Relaxed crystal structures

RbVO2 (I-42d), relaxed in r2SCAN+U:
{"group": "I-42d", "cell": {"a": 5.937, "c": 7.716}, "sites": [["V", "4a", 0, 0, 0], ["Rb", "4b", 0, 0, 0.5], ["O", "8d", 0.1156, 0.25, 0.125]]}

Ni2V2O7 (C2/m), relaxed in r2SCAN+U:
{"group": "C2/m", "cell": {"a": 6.245, "b": 8.577, "c": 4.941, "beta": 101.1}, "sites": [["Ni", "4h", 0, 0.317, 0.5], ["V", "4i", 0.249, 0, 0.8936], ["O", "2a", 0, 0, 0], ["O", "4i", 0.4181, 0, 0.2247], ["O", "8j", 0.231, 0.1674, 0.7061]]}

VCO3 (R-3c), relaxed in r2SCAN+U:
{"group": "R-3c", "cell": {"a": 4.738, "c": 15.136}, "sites": [["V", "6b", 0, 0, 0], ["C", "6a", 0, 0, 0.25], ["O", "18e", 0.2713, 0, 0.25]]}

V2P2O7 (C2/m), relaxed in r2SCAN+U:
{"group": "C2/m", "cell": {"a": 6.56, "b": 8.458, "c": 4.531, "beta": 100.98}, "sites": [["V", "4h", 0, 0.3149, 0.5], ["P", "4i", 0.2193, 0, 0.9102], ["O", "2a", 0, 0, 0], ["O", "4i", 0.3698, 0, 0.211], ["O", "8j", 0.2316, 0.1503, 0.7289]]}

VSiO3 (R3c), relaxed in r2SCAN+U:
{"group": "R3c", "cell": {"a": 4.945, "c": 12.657}, "sites": [["V", "6a", 0, 0, 0.288], ["Si", "6a", 0, 0, 0.0025], ["O", "18b", 0.0763, 0.3374, 0.0699]]}
